Relaxed point defects in Ag2HgGeSe2S2 (C2)

Each is one defect in a periodic cell, named by the atoms that it adds and removes. Nearby atoms may have rearranged, and its site needn't be the most stable one. Unless it was free, the lattice is the bulk crystal's, which may come from another functional.

Ge in place of one Se atom (Ag12Ge7Hg6S12Se11, charge -2), loosely relaxed in r2SCAN+rVV10:
48
Lattice="3.9668 -8.5301 5.2392 3.9668 8.5301 5.2392 -5.0442 0 10.3666" pbc="T T T"
S 0.457 -1.477 1.76
Ge -1.155 -0.204 2.732
Ag 1.557 -2.448 3.742
Ag 1.431 3.135 3.655
Ge 0.05 1.165 4.319
Hg 3.785 -0.264 5.132
Hg 3.92 5.22 5.194
Hg 3.933 -6.052 5.366
Se 1.752 4.056 6.15
Se 1.704 -1.476 6.158
Ag -0.221 0.394 6.677
S 4.494 -4.09 7.004
S -2.07 -1.336 7.119
S 4.412 1.548 7.068
Ge 2.664 -3.014 7.76
Ge 2.67 2.677 7.871
S 0.997 -4.214 8.591
S 0.949 1.492 8.639
Ag -1.015 3.083 8.829
Ag -0.881 -2.624 8.857
Ag 5.469 0.286 8.898
Se 3.609 -1.607 9.494
Se -2.957 1.238 9.535
Se 3.595 4.112 9.554
Hg 1.449 5.47 10.327
Hg 1.798 -6.37 10.371
Hg 1.51 -0.395 10.49
Se -0.703 -1.575 11.298
Se -0.628 4.106 11.255
Se 5.811 1.119 11.366
Ag 3.734 -2.627 11.905
Ag 4.023 3.071 11.931
Ag -2.711 0.172 11.976
S 1.818 -4.183 12.288
S 2.045 1.499 12.304
Ge 0.273 2.681 12.956
Ge 0.124 8.366 13.044
Ge 0.144 -2.978 13.051
S -1.552 1.624 13.649
S 4.867 -1.377 13.706
S -1.616 -4.127 13.786
Ag 3.076 0.309 14.236
Se 0.965 -1.444 14.702
Se 1.091 4.079 14.713
Se 3.29 1.313 16.613
Ag 1.398 -2.519 17.029
Ag 1.336 3.121 17.175
S 2.344 -1.362 18.98

Ge in place of one Se atom (Ag12Ge7Hg6S12Se11, charge -1, atomic moments summing to 0.6 μB), loosely relaxed in r2SCAN+rVV10:
48
Lattice="3.9668 -8.5301 5.2392 3.9668 8.5301 5.2392 -5.0442 0 10.3666" pbc="T T T"
S 0.462 -1.424 1.766
Ag 1.519 3.178 3.715
Ag 1.539 -2.403 3.75
Ge 0.077 1.105 4.361
Hg 3.909 -6.07 5.194
Hg 3.832 -0.304 5.178
Se 1.788 4.131 6.148
Se 1.733 -1.523 6.191
Ag -0.249 0.379 6.831
S 4.429 1.553 7.05
S 4.424 -4.195 7.072
S -2.059 -1.348 7.063
Ge 2.659 -3.032 7.834
Ge 2.697 2.706 7.84
Ge 2.779 8.399 7.875
S 1.002 -4.248 8.628
S 0.978 1.541 8.642
Ag -0.916 -2.649 8.835
Ag -1.024 3.101 8.845
Ag 5.489 0.271 8.858
Se 3.62 -1.606 9.514
Se -2.933 1.218 9.489
Se 3.611 4.131 9.531
Hg 1.432 5.413 10.292
Hg 1.836 -6.417 10.485
Hg 1.509 -0.388 10.49
Se -0.702 -1.58 11.271
Se 5.769 1.189 11.316
Se -0.661 4.119 11.258
Ag -2.672 0.19 11.936
Ag 3.959 3.137 11.945
Ag 3.723 -2.596 11.952
S 1.825 -4.18 12.285
S 2.012 1.513 12.285
Ge 0.138 -2.979 13.033
Ge 0.24 2.682 12.952
Ge 0.127 8.353 12.997
S 4.894 -1.319 13.706
S -1.561 1.577 13.662
S -1.641 -4.106 13.777
Ag 3.012 0.289 14.206
Se 0.985 -1.507 14.729
Se 1.089 4.068 14.704
Hg -1.066 5.273 15.575
Se 3.311 1.318 16.574
Ag 1.31 -2.601 17.093
Ag 1.362 3.116 17.167
S 2.36 -1.37 18.959

Ge in place of one Ag atom (Ag11Ge7Hg6S12Se12, charge +3), relaxed in r2SCAN+rVV10:
48
Lattice="3.9668 -8.5301 5.2392 3.9668 8.5301 5.2392 -5.0442 0 10.3666" pbc="T T T"
S 0.767 -1.21 1.838
Ge -1.144 0.004 2.566
Ag 1.498 -2.609 3.699
Ag 1.624 3.005 3.727
Se -0.35 1.324 4.352
Hg 3.923 -5.775 5.435
Hg 3.957 -0.604 5.483
Se 1.841 4.193 6.059
Se 1.72 -1.668 6.176
Ag -0.114 0.23 6.723
S 4.368 1.492 7.025
S -1.997 -1.366 7.121
S 4.517 -4.065 7.229
Ge 2.678 2.739 7.757
Ge 2.627 -3.048 7.899
S 0.874 -4.263 8.545
S 0.814 1.704 8.452
Ag -1.197 -2.852 8.895
Ag 5.309 0.134 8.869
Ag -1.033 3.386 8.955
Se 3.607 4.087 9.51
Se 3.5 -1.696 9.662
Se -2.873 1.268 9.656
Hg 1.602 -0.022 10.139
Hg 1.393 -6.052 10.384
Hg 1.518 5.322 10.456
Se -0.684 -1.58 11.156
Se 5.863 1.226 11.236
Se -0.704 4.238 11.366
Ge -2.427 0.009 11.679
Ag 3.903 3.001 11.882
Ag 3.827 -2.629 12.154
S 1.815 -4.112 12.276
S 1.975 1.406 12.265
Ge 0.197 2.598 12.824
Ge 0.147 -2.947 13.134
Ge 0.204 8.282 13.056
S -1.688 1.303 13.411
S -1.591 -4.144 13.788
S 5.144 -1.312 13.759
Ag 3.248 0.3 14.131
Se 1.084 -1.412 14.693
Se 1.015 3.735 14.757
Hg -1.088 5.156 15.284
Se 3.29 1.215 16.641
Ag 1.272 -2.341 17.126
Ag 1.345 2.97 17.32
S 2.393 -1.307 19.088

Ge in place of one Ag atom (Ag11Ge7Hg6S12Se12, charge +1), loosely relaxed in r2SCAN+rVV10:
48
Lattice="3.9668 -8.5301 5.2392 3.9668 8.5301 5.2392 -5.0442 0 10.3666" pbc="T T T"
S 0.397 -1.533 1.757
Ag 1.683 3.013 3.59
Ag 1.511 -2.537 3.704
Se -0.327 1.211 4.197
Hg 4.032 -0.406 5.382
Se 1.823 -1.587 6.132
Se 1.734 3.989 6.082
Ag -0.11 0.319 6.649
S -2.014 -1.315 6.984
S 4.468 -4.164 7.129
S 4.477 1.525 7.135
Ge 2.687 2.654 7.83
Ge 2.69 8.293 7.776
Ge 2.685 -3.019 7.855
S 0.882 1.541 8.541
S 0.925 -4.157 8.6
Ag -0.923 -2.45 8.871
Ag 5.491 0.204 8.95
Ag -1.034 3.19 8.93
Se -2.887 1.166 9.534
Se 3.576 4.099 9.512
Se 3.54 -1.59 9.575
Hg 1.483 -6.098 10.386
Hg 1.442 -0.223 10.407
Hg 1.426 5.292 10.399
Se -0.778 -1.507 11.328
Se 5.813 1.231 11.331
Se -0.687 4.098 11.364
Ag 3.969 3.162 11.925
Ag 3.825 -2.65 11.969
Ge -2.745 0.147 12.005
S 1.834 -4.169 12.282
S 2.056 1.536 12.281
Ge 0.33 2.706 13.03
Ge 0.174 8.304 12.985
Ge 0.126 -2.981 13.073
S -1.614 -4.166 13.768
S 4.904 -1.363 13.774
S -1.36 1.517 13.821
Ag 3.081 0.32 14.156
Se 1.101 -1.545 14.702
Se 1.15 4.189 14.715
Hg -1.192 5.081 15.425
Hg -1.062 -6.005 15.622
Se 3.277 1.278 16.579
Ag 1.305 -2.53 17.106
Ag 1.331 3.146 17.107
S 2.397 -1.37 18.983

Ge in place of one Ag atom (Ag11Ge7Hg6S12Se12, charge +2, atomic moments summing to 0.7 μB), loosely relaxed in r2SCAN+rVV10:
48
Lattice="3.9668 -8.5301 5.2392 3.9668 8.5301 5.2392 -5.0442 0 10.3666" pbc="T T T"
S 0.565 -1.337 1.814
Ag 1.51 -2.548 3.707
Ag 1.62 3.004 3.673
Se -0.361 1.27 4.282
Hg 3.98 -5.916 5.343
Hg 4 -0.514 5.394
Se 1.826 4.119 6.058
Se 1.783 -1.615 6.162
Ag -0.114 0.266 6.693
S -2.014 -1.337 7.058
S 4.413 1.493 7.074
S 4.496 -4.119 7.17
Ge 2.684 2.703 7.781
Ge 2.732 8.419 7.798
Ge 2.656 -3.047 7.869
S 0.865 1.612 8.498
S 0.888 -4.209 8.559
Ag -1.149 -2.72 8.878
Ag 5.37 0.158 8.914
Ag -0.965 3.291 8.997
Se -2.884 1.271 9.515
Se 3.581 4.114 9.496
Se 3.545 -1.691 9.63
Hg 1.534 -0.16 10.269
Hg 1.422 -6.045 10.375
Hg 1.461 5.315 10.435
Se -0.67 -1.602 11.21
Se 5.828 1.242 11.284
Se -0.721 4.203 11.404
Ge -2.485 0.041 11.774
Ag 3.921 3.093 11.888
Ag 3.844 -2.693 12.089
S 1.97 1.514 12.239
S 1.852 -4.196 12.308
Ge 0.223 2.671 12.955
Ge 0.175 8.316 12.991
Ge 0.17 -2.982 13.086
S -1.546 1.393 13.631
S -1.586 -4.119 13.808
S 4.994 -1.326 13.773
Ag 3.145 0.345 14.067
Se 1.111 -1.48 14.674
Se 1.085 3.901 14.811
Hg -1.085 5.225 15.413
Se 3.267 1.229 16.551
Ag 1.239 -2.385 17.114
Ag 1.373 2.995 17.334
S 2.391 -1.32 19.027

Ge in place of one Hg atom (Ag12Ge7Hg5S12Se12, charge +2), relaxed in r2SCAN+rVV10:
48
Lattice="3.9668 -8.5301 5.2392 3.9668 8.5301 5.2392 -5.0442 0 10.3666" pbc="T T T"
S 0.546 -1.327 1.812
Ge -1.137 -0.107 2.574
Ag 1.662 3.104 3.633
Ag 1.475 -2.599 3.707
Se -0.347 1.348 4.28
Ge 3.943 -5.708 5.242
Hg 3.941 -0.351 5.265
Hg 3.955 5.23 5.269
Se 1.757 -1.577 6.09
Se 1.753 4.06 6.087
Ag -0.185 0.375 6.67
S 4.458 -4.278 6.989
S 4.371 1.498 7.125
S -2.103 -1.187 7.174
Ge 2.598 -3.035 7.76
Ge 2.602 2.648 7.838
S 0.895 -4.229 8.507
S 0.895 1.432 8.602
Ag -0.997 -2.588 8.883
Ag 5.439 0.281 8.971
Ag -0.928 3.108 8.979
Se 3.592 -1.708 9.479
Se 3.493 4.141 9.491
Se -3.172 1.505 9.605
Hg 1.43 -6.036 10.447
Hg 1.416 -0.49 10.45
Hg 1.435 5.476 10.455
Se 6.022 1.486 11.229
Se -0.766 -1.721 11.38
Se -0.64 4.121 11.356
Ag -2.59 0.307 11.855
Ag 3.813 3.106 11.852
Ag 3.871 -2.596 11.962
S 1.967 1.444 12.246
S 1.953 -4.216 12.353
Ge 0.249 2.642 13.023
Ge 0.242 -3.032 13.105
S 4.974 -1.207 13.686
S -1.509 1.477 13.726
S -1.616 -4.281 13.861
Ag 3.035 0.33 14.152
Se 1.075 -1.575 14.78
Se 1.097 4.076 14.757
Se 3.2 1.314 16.551
Ag 1.395 -2.62 17.156
Ag 1.232 3.093 17.192
Ge 3.986 -0.111 18.283
S 2.315 -1.339 19.049

Ge in place of one Hg atom (Ag12Ge7Hg5S12Se12, charge +1, atomic moments summing to 0.7 μB), loosely relaxed in r2SCAN+rVV10:
48
Lattice="3.9668 -8.5301 5.2392 3.9668 8.5301 5.2392 -5.0442 0 10.3666" pbc="T T T"
S 0.5 -1.328 1.847
Ag 1.613 3.105 3.629
Ag 1.503 -2.572 3.718
Se -0.375 1.305 4.276
Ge 3.919 -5.779 5.224
Hg 3.946 -0.371 5.262
Hg 3.956 5.288 5.259
Se 1.771 -1.569 6.123
Se 1.781 4.065 6.09
Ag -0.167 0.354 6.683
S 4.444 -4.198 7.048
S -2.055 -1.273 7.095
S 4.411 1.495 7.12
Ge 2.636 -3.016 7.805
Ge 2.65 2.662 7.829
Ge 2.729 8.359 7.851
S 0.914 -4.197 8.544
S 0.911 1.489 8.577
Ag -0.997 -2.583 8.898
Ag -0.973 3.12 8.937
Ag 5.485 0.294 8.985
Se 3.584 -1.631 9.507
Se -3.044 1.37 9.519
Se 3.543 4.121 9.507
Hg 1.43 -6.043 10.444
Hg 1.431 -0.391 10.432
Hg 1.432 5.383 10.456
Se -0.733 -1.618 11.338
Se 5.878 1.326 11.348
Se -0.689 4.099 11.344
Ag -2.641 0.31 11.86
Ag 3.852 3.114 11.897
Ag 3.877 -2.59 11.953
S 1.939 -4.18 12.308
S 1.952 1.494 12.273
Ge 0.213 -2.997 13.045
Ge 0.205 2.652 13.032
Ge 0.114 8.375 13.025
S -1.549 1.48 13.738
S -1.596 -4.178 13.772
S 4.913 -1.302 13.781
Ag 3.019 0.322 14.151
Se 1.071 -1.564 14.743
Se 1.076 4.08 14.749
Se 3.228 1.286 16.565
Ag 1.366 -2.59 17.143
Ag 1.266 3.102 17.194
S 2.355 -1.332 19.016
